Relaxed surfaces of SrRaBa3O9 (I4mm)

Miller indices refer to the conventional cell with roughly a = 3.8 Å, c = 98.5 Å. A slab's termination, or an adsorbate's site, needn't be the most stable one. Unless it was free, the lattice is the bulk crystal's, which may come from another functional.

A (001) slab (9 Ba, 27 O, 3 Ra and 3 Sr atoms), relaxed in r2SCAN with the first 32 atoms held:
42
Lattice="3.818 0 0 0 3.818 0 0 0 63.2682" pbc="T T F"
O 1.909 1.909 12.865
O 0 0 14.81
Ba 1.909 1.909 15.549
O 0 0 16.29
O 1.909 1.909 18.236
Ba 0 0 18.974
O 1.909 1.909 19.716
O 0 0 21.656
Ba 1.909 1.909 22.396
O 0 0 23.139
O 1.909 1.909 25.126
Ra 0 0 25.925
O 1.909 1.909 26.597
O 0 0 28.98
Sr 1.909 1.909 28.979
O 1.909 1.909 31.371
Ra 0 0 32.09
O 1.909 1.909 32.832
O 0 0 35.221
Sr 1.909 1.909 35.251
Sr 0 0 37.681
O 1.909 1.909 37.711
O 0 0 40.094
Ra 1.909 1.909 40.774
O 0 0 41.569
O 1.909 1.909 43.555
Ba 0 0 44.295
O 1.909 1.909 45.037
O 0 0 46.978
Ba 1.909 1.909 47.717
O 0 0 48.458
O 1.909 1.909 50.403
O 0 0 7.965
Ba 1.909 1.909 8.734
O 0 0 9.455
O 1.909 1.909 11.386
Ba 0 0 12.123
Ba 0 0 51.145
O 1.909 1.909 51.883
O 0 0 53.813
Ba 1.909 1.909 54.534
O 0 0 55.303

A (110) slab (36 Ba, 108 O, 12 Ra and 12 Sr atoms), relaxed in r2SCAN with the first 84 atoms held:
168
Lattice="5.3994 0 0 -2.6997 49.2931 0 0 0 24.0191" pbc="T T F"
O 2.7 2.382 10.66
Ra 0 3.101 10.66
O 2.7 3.843 10.66
O 0 6.233 10.66
Sr 2.7 6.262 10.66
Sr 0 8.692 10.66
O 2.7 8.722 10.66
O 0 11.105 10.66
Ra 2.7 11.786 10.66
O 0 12.58 10.66
O 2.7 14.566 10.66
Ba 0 15.307 10.66
O 2.7 16.049 10.66
O 0 17.989 10.66
Ba 2.7 18.729 10.66
O 0 19.469 10.66
O 2.7 21.415 10.66
Ba 0 22.154 10.66
O 2.7 22.895 10.66
O 0 24.839 10.66
Ba 2.7 25.579 10.66
O 0 26.319 10.66
O 2.7 28.264 10.66
Ba 0 29.003 10.66
O 2.7 29.745 10.66
O 0 31.689 10.66
Ba 2.7 32.428 10.66
O 0 33.169 10.66
O 2.7 35.114 10.66
Ba 0 35.853 10.66
O 2.7 36.594 10.66
O 0 38.54 10.66
Ba 2.7 39.279 10.66
O 0 40.02 10.66
O 2.7 41.961 10.66
Ba 0 42.7 10.66
O 2.7 43.444 10.66
O 0 45.43 10.66
Ra 2.7 46.229 10.66
O 0 46.901 10.66
O -2.7 49.285 10.66
Sr 0 49.283 10.66
O 0 2.382 13.359
Ra 2.7 3.101 13.359
O 0 3.843 13.359
O 2.7 6.233 13.359
Sr 0 6.262 13.359
O 0 8.722 13.359
Sr 2.7 8.692 13.359
O 2.7 11.105 13.359
Ra 0 11.786 13.359
O 2.7 12.58 13.359
O 0 14.566 13.359
Ba 2.7 15.307 13.359
O 0 16.049 13.359
O 2.7 17.989 13.359
Ba 0 18.729 13.359
O 2.7 19.469 13.359
O 0 21.415 13.359
Ba 2.7 22.154 13.359
O 0 22.895 13.359
O 2.7 24.839 13.359
Ba 0 25.579 13.359
O 2.7 26.319 13.359
O 0 28.264 13.359
Ba 2.7 29.003 13.359
O 0 29.745 13.359
O 2.7 31.689 13.359
Ba 0 32.428 13.359
O 2.7 33.169 13.359
O 0 35.114 13.359
Ba 2.7 35.853 13.359
O 0 36.594 13.359
O 2.7 38.54 13.359
Ba 0 39.279 13.359
O 2.7 40.02 13.359
O 0 41.961 13.359
Ba 2.7 42.7 13.359
O 0 43.444 13.359
O 2.7 45.43 13.359
Ra 0 46.229 13.359
O 2.7 46.901 13.359
O 0 49.285 13.359
Sr 2.7 49.283 13.359
O 0 2.366 7.921
Ra 2.7 3.068 7.867
O 0 3.833 7.929
O 2.7 11.091 7.908
Ra 0 11.756 7.887
O 2.7 12.571 7.908
O 2.7 45.452 7.918
Ra 0 46.278 7.876
O 2.7 46.928 7.913
O 0 14.559 8.044
Ba 2.7 15.301 8.038
O 0 16.046 8.027
O 2.7 17.983 8.029
Ba 0 18.723 8.037
O 2.7 19.467 8.027
O 0 21.411 8.032
Ba 2.7 22.15 8.037
O 0 22.895 8.028
O 2.7 24.835 8.031
Ba 0 25.576 8.037
O 2.7 26.32 8.028
O 0 28.261 8.031
Ba 2.7 29.002 8.037
O 0 29.746 8.029
O 2.7 31.687 8.03
Ba 0 32.428 8.037
O 2.7 33.171 8.029
O 0 35.114 8.03
Ba 2.7 35.855 8.037
O 0 36.598 8.03
O 2.7 38.542 8.028
Ba 0 39.285 8.037
O 2.7 40.026 8.029
O 0 41.965 8.028
Ba 2.7 42.707 8.041
O 0 43.453 8.047
O 2.7 -0.003 8.231
O 2.7 6.246 8.214
Sr 0 6.258 8.187
O 0 8.71 8.21
Sr 2.7 8.685 8.174
Sr -2.7 49.288 8.256
O 0 -0.003 15.788
O 0 6.246 15.805
Sr 2.7 6.258 15.832
Sr 0 8.685 15.845
O 2.7 8.71 15.809
Sr 0 49.288 15.763
O 2.7 14.559 15.975
Ba 0 15.301 15.981
O 2.7 16.046 15.992
O 0 17.983 15.99
Ba 2.7 18.723 15.982
O 0 19.467 15.992
O 2.7 21.411 15.988
Ba 0 22.15 15.982
O 2.7 22.895 15.991
O 0 24.835 15.988
Ba 2.7 25.576 15.982
O 0 26.32 15.991
O 2.7 28.261 15.989
Ba 0 29.002 15.982
O 2.7 29.746 15.99
O 0 31.687 15.989
Ba 2.7 32.428 15.982
O 0 33.171 15.99
O 2.7 35.114 15.989
Ba 0 35.855 15.982
O 2.7 36.598 15.989
O 0 38.542 15.991
Ba 2.7 39.285 15.982
O 0 40.026 15.99
O 2.7 41.965 15.991
Ba 0 42.707 15.978
O 2.7 43.453 15.972
O 2.7 2.366 16.098
O 2.7 3.833 16.09
O 0 11.091 16.111
Ra 2.7 11.756 16.132
O 0 12.571 16.111
O 0 45.452 16.101
Ra 2.7 46.278 16.144
O 0 46.928 16.106
Ra 0 3.068 16.152

A (112) slab (36 Ba, 108 O, 12 Ra and 12 Sr atoms), relaxed in r2SCAN with the first 64 atoms held:
168
Lattice="5.3994 0 0 0 49.367 0 0 0 26.5941" pbc="T T F"
Sr 0 8.236 11.342
O 2.7 8.267 11.344
O 0 10.645 11.474
Ra 2.7 11.325 11.511
O 0 12.119 11.555
O 2.7 14.101 11.663
Ba 0 14.841 11.704
O 2.7 15.582 11.745
O 0 17.519 11.851
Ba 2.7 18.258 11.891
O 0 18.997 11.932
O 2.7 20.94 12.038
Ba 0 21.678 12.078
O 2.7 22.418 12.119
O 0 24.359 12.225
Ba 2.7 25.097 12.266
O 0 25.837 12.306
O 2.7 27.779 12.413
Ba 0 28.517 12.453
O 2.7 29.257 12.494
O 0 31.199 12.6
Ba 2.7 31.937 12.64
O 0 32.677 12.681
O 2.7 34.619 12.787
Ba 0 35.357 12.828
O 2.7 36.097 12.868
O 0 38.039 12.975
Ba 2.7 38.777 13.015
O 0 39.517 13.055
O 2.7 41.455 13.162
Ba 0 42.193 13.202
O 2.7 42.936 13.243
O 0 44.919 13.351
Ra 2.7 45.717 13.395
O 0 46.388 13.432
Sr 0 48.766 13.562
O 2.7 48.768 13.562
O 0 1.788 13.693
Ra 2.7 2.506 13.732
O 0 3.247 13.773
O 2.7 5.633 13.903
Sr 0 5.662 13.905
O 0 8.119 14.04
Sr 2.7 8.088 14.038
O 2.7 10.498 14.17
Ra 0 11.177 14.207
O 2.7 11.971 14.251
O 0 13.954 14.359
Ba 2.7 14.693 14.4
O 0 15.434 14.44
O 2.7 17.372 14.546
Ba 0 18.11 14.587
O 2.7 18.849 14.627
O 0 20.792 14.734
Ba 2.7 21.53 14.774
O 0 22.27 14.815
O 2.7 24.212 14.921
Ba 0 24.95 14.961
O 2.7 25.69 15.002
O 0 27.632 15.108
Ba 2.7 28.369 15.149
O 0 29.109 15.189
O 2.7 31.051 15.296
Ba 0 31.789 15.336
O 0 45.503 7.793
Ra 2.7 46.524 7.764
O 0 46.96 8.034
O 0 2.18 8.218
Ra 2.7 2.961 8.228
O 0 3.636 8.325
O 2.7 49.061 8.487
Sr 0 49.199 8.579
O 2.7 10.774 8.732
Ra 0 11.44 8.739
O 2.7 5.907 8.798
Sr 0 5.975 8.771
O 2.7 12.253 8.81
O 0 8.413 8.907
Sr 2.7 8.358 8.883
O 0 14.236 9.053
Ba 2.7 14.976 9.086
O 0 15.722 9.117
O 2.7 17.656 9.225
Ba 0 18.394 9.272
O 2.7 19.138 9.303
O 0 21.078 9.414
Ba 2.7 21.816 9.459
O 0 22.56 9.491
O 2.7 24.497 9.601
Ba 0 25.235 9.647
O 2.7 25.978 9.677
O 0 27.914 9.789
Ba 2.7 28.651 9.834
O 0 29.396 9.862
O 2.7 31.328 9.982
Ba 0 32.065 10.021
O 2.7 32.81 10.048
O 0 34.736 10.172
Ba 2.7 35.474 10.208
O 0 36.217 10.231
O 2.7 44.999 10.349
O 2.7 38.138 10.361
Ba 0 38.868 10.389
O 2.7 39.619 10.395
Ra 0 45.636 10.514
O 0 41.494 10.589
Ba 2.7 42.24 10.568
O 2.7 46.466 10.558
O 0 42.969 10.673
O 2.7 1.948 10.883
Ra 0 2.666 11.012
O 2.7 3.401 11.021
Sr 2.7 48.893 10.961
O 0 49.098 10.965
O 0 5.77 11.229
Sr 2.7 5.776 11.292
O 2.7 32.525 15.403
O 0 34.45 15.486
Ba 2.7 35.197 15.529
O 0 35.926 15.59
O 2.7 37.865 15.645
Ba 0 38.628 15.701
O 2.7 39.343 15.784
O 0 41.376 15.967
Ba 2.7 42.172 16.005
O 2.7 44.873 15.989
O 0 48.663 16.01
Sr 2.7 48.678 15.963
O 2.7 46.336 16.127
O 0 42.849 16.197
Ra 0 45.717 16.2
O 0 5.517 16.349
O 2.7 1.65 16.418
Sr 2.7 5.535 16.381
Ra 0 2.337 16.516
O 2.7 3.113 16.48
Sr 0 7.952 16.519
O 2.7 7.977 16.483
O 0 10.336 16.918
Ra 2.7 11.007 16.974
O 0 11.814 16.997
O 2.7 13.803 16.973
Ba 0 14.547 17.016
O 2.7 15.287 17.067
O 0 17.22 17.173
Ba 2.7 17.961 17.205
O 0 18.701 17.256
O 2.7 20.639 17.357
Ba 0 21.38 17.392
O 2.7 22.12 17.444
O 0 24.054 17.543
Ba 2.7 24.794 17.58
O 0 25.534 17.633
O 2.7 27.462 17.727
Ba 0 28.203 17.767
O 2.7 28.941 17.826
O 0 30.862 17.909
Ba 2.7 31.601 17.96
O 0 32.339 18.028
O 2.7 34.255 18.097
Ba 0 34.977 18.147
O 2.7 35.729 18.227
O 0 37.627 18.22
Ba 2.7 38.363 18.314
O 0 39.079 18.465
O 2.7 40.963 18.477
Ba 0 41.578 18.599
O 2.7 42.444 18.631

A (114) slab (36 Ba, 108 O, 12 Ra and 12 Sr atoms), relaxed in r2SCAN with the first 63 atoms held:
168
Lattice="5.3994 0 0 2.6997 49.5879 0 0 0 26.5115" pbc="T T F"
O 2.7 24.987 11.246
O 2.7 0.898 11.324
Ra 5.399 1.613 11.402
O 2.7 2.35 11.483
O 5.399 26.921 11.458
Ba 2.7 27.655 11.539
O 5.399 28.392 11.619
O 5.399 4.726 11.743
Sr 2.7 4.755 11.746
O 2.7 30.325 11.831
Ba 5.399 31.06 11.912
O 2.7 7.201 12.014
Sr 5.399 7.17 12.011
O 2.7 31.796 11.992
O 5.399 33.73 12.204
O 5.399 9.569 12.273
Ra 2.7 10.246 12.348
Ba 2.7 34.464 12.285
O 5.399 11.036 12.434
O 5.399 35.201 12.365
O 2.7 37.135 12.577
O 2.7 13.01 12.65
Ba 5.399 13.746 12.731
Ba 5.399 37.869 12.657
O 2.7 38.606 12.738
O 2.7 14.484 12.812
O 5.399 40.535 12.95
O 5.399 16.412 13.023
Ba 2.7 41.27 13.03
Ba 2.7 17.147 13.104
O 5.399 42.01 13.111
O 5.399 17.884 13.184
O 2.7 43.984 13.327
O 2.7 19.817 13.396
Ra 5.399 44.779 13.414
Ba 5.399 20.552 13.476
O 2.7 45.446 13.487
O 2.7 21.289 13.557
Sr 2.7 47.814 13.747
O 5.399 47.816 13.747
O 5.399 23.222 13.769
Ba 2.7 23.957 13.849
O 5.399 24.693 13.93
O 5.399 0.604 14.007
Ra 2.7 1.319 14.086
O 2.7 26.627 14.142
O 5.399 2.056 14.166
Ba 5.399 27.361 14.222
O 2.7 28.098 14.303
O 2.7 4.432 14.427
Sr 5.399 4.461 14.43
O 5.399 30.031 14.515
Ba 2.7 30.766 14.595
Sr 2.7 6.877 14.694
O 5.399 6.907 14.698
O 5.399 31.502 14.676
O 2.7 33.436 14.888
O 2.7 9.275 14.957
Ra 5.399 9.952 15.031
Ba 5.399 34.17 14.968
O 2.7 34.907 15.049
O 2.7 10.742 15.118
O 5.399 36.841 15.261
O 2.7 44.869 7.808
Ra 5.399 45.894 7.841
O 2.7 20.592 8.035
Ba 5.399 21.445 8.106
O 2.7 46.309 8.129
O 2.7 22.065 8.251
O 5.399 23.936 8.396
O 5.399 1.277 8.575
Ra 2.7 2.009 8.648
Ba 2.7 24.638 8.571
O 5.399 25.376 8.702
O 5.399 48.424 8.708
O 5.399 2.725 8.758
O 2.7 27.268 8.821
Sr 2.7 48.511 8.804
Ba 5.399 28.006 8.938
O 2.7 28.734 9.025
O 5.399 30.634 9.206
O 2.7 4.998 9.31
Sr 5.399 5.053 9.291
Ba 2.7 31.367 9.306
O 5.399 32.104 9.384
Sr 2.7 7.441 9.544
O 2.7 9.844 9.535
O 5.399 7.478 9.58
Ra 5.399 10.505 9.585
O 2.7 34.009 9.588
O 2.7 11.313 9.69
Ba 5.399 34.742 9.676
O 2.7 35.481 9.744
O 5.399 37.385 9.969
Ba 2.7 38.112 10.042
O 5.399 13.251 10.06
Ba 2.7 13.992 10.12
O 5.399 38.86 10.092
O 5.399 14.731 10.168
O 5.399 44.233 10.312
O 2.7 16.614 10.439
O 5.399 20.056 10.44
O 2.7 40.72 10.379
Ba 5.399 41.461 10.403
Ba 5.399 17.338 10.484
O 2.7 42.188 10.549
Ra 2.7 44.855 10.54
O 2.7 18.079 10.65
O 5.399 45.684 10.614
Ba 2.7 20.734 10.674
O 5.399 21.511 10.748
O 2.7 23.517 11.059
Ba 5.399 24.239 11.171
Sr 5.399 48.078 11.175
O 2.7 48.275 11.172
O 5.399 12.68 15.319
Ba 2.7 37.59 15.335
Ba 2.7 13.436 15.41
O 5.399 38.312 15.449
O 5.399 14.151 15.53
O 2.7 40.314 15.75
O 2.7 16.176 15.825
Ba 5.4 41.103 15.831
Ba 5.399 16.948 15.905
O 5.399 19.609 15.923
O 5.4 43.798 15.953
O 2.7 17.629 16.139
Ba 2.7 20.345 16.095
O 5.399 21.073 16.142
O 2.7 41.772 16.057
Sr 5.399 47.598 16.142
Ra 2.7 44.634 16.218
O 5.399 45.251 16.169
O 2.7 47.554 16.179
O 2.7 22.96 16.405
Ba 5.399 23.694 16.462
O 2.7 24.434 16.539
O 2.7 0.317 16.735
O 5.399 26.339 16.759
Ba 2.7 27.076 16.83
Ra 5.399 1.03 16.863
O 2.7 1.772 16.885
O 5.399 4.147 16.859
Sr 2.7 4.184 16.884
O 5.399 27.812 16.921
O 2.7 6.619 17.131
O 2.7 29.721 17.121
Sr 5.399 6.571 17.16
Ba 5.399 30.455 17.201
O 2.7 31.191 17.301
O 5.399 33.093 17.48
Ba 2.7 33.818 17.569
O 5.399 8.899 17.685
O 5.399 34.559 17.686
Ra 2.7 9.53 17.785
O 2.7 36.452 17.804
O 5.399 10.361 17.879
O 2.7 12.298 17.858
Ba 5.399 37.189 17.935
Ba 5.399 13.032 18.006
O 2.7 37.892 18.11
O 2.7 13.737 18.186
O 5.4 39.772 18.246
O 5.399 15.608 18.319
Ba 2.7 40.382 18.388
Ba 2.7 16.225 18.47
O 5.399 17.08 18.544
O 5.399 41.245 18.467

A (001) slab (18 Ba, 54 O, 6 Ra and 6 Sr atoms), relaxed in r2SCAN with the first 44 atoms held:
84
Lattice="3.818 0 0 0 3.818 0 0 0 112.5615" pbc="T T F"
Sr 0 0 31.826
O 1.909 1.909 31.796
O 0 0 34.286
Sr 1.909 1.909 34.256
O 1.909 1.909 36.669
Ra 0 0 37.349
O 1.909 1.909 38.144
O 0 0 40.13
Ba 1.909 1.909 40.871
O 0 0 41.613
O 1.909 1.909 43.553
Ba 0 0 44.292
O 1.909 1.909 45.033
O 0 0 46.978
Ba 1.909 1.909 47.718
O 0 0 48.459
O 1.909 1.909 50.403
Ba 0 0 51.142
O 1.909 1.909 51.883
O 0 0 53.828
Ba 1.909 1.909 54.567
O 0 0 55.308
O 1.909 1.909 57.253
Ba 0 0 57.992
O 1.909 1.909 58.733
O 0 0 60.678
Ba 1.909 1.909 61.417
O 0 0 62.158
O 1.909 1.909 64.104
Ba 0 0 64.842
O 1.909 1.909 65.584
O 0 0 67.525
Ba 1.909 1.909 68.264
O 0 0 69.008
O 1.909 1.909 70.994
Ra 0 0 71.793
O 1.909 1.909 72.465
O 0 0 74.849
Sr 1.909 1.909 74.847
O 1.909 1.909 77.239
Ra 0 0 77.958
O 1.909 1.909 78.7
O 0 0 81.089
Sr 1.909 1.909 81.119
O 0 0 7.964
Ba 1.909 1.909 8.734
O 0 0 9.455
O 1.909 1.909 11.386
Ba 0 0 12.124
O 1.909 1.909 12.865
O 0 0 14.811
Ba 1.909 1.909 15.549
O 0 0 16.291
O 1.909 1.909 18.231
Ba 0 0 18.971
O 1.909 1.909 19.715
O 0 0 21.701
Ra 1.909 1.909 22.5
O 0 0 23.172
Sr 0 0 25.554
O 1.909 1.909 25.555
O 0 0 27.946
Ra 1.909 1.909 28.665
O 0 0 29.407
Sr 0 0 83.549
O 1.909 1.909 83.579
O 0 0 85.962
Ra 1.909 1.909 86.643
O 0 0 87.437
O 1.909 1.909 89.423
Ba 0 0 90.164
O 1.909 1.909 90.906
O 0 0 92.846
Ba 1.909 1.909 93.585
O 0 0 94.326
O 1.909 1.909 96.272
Ba 0 0 97.011
O 1.909 1.909 97.752
O 0 0 99.696
Ba 1.909 1.909 100.438
O 0 0 101.176
O 1.909 1.909 103.107
Ba 0 0 103.828
O 1.909 1.909 104.597
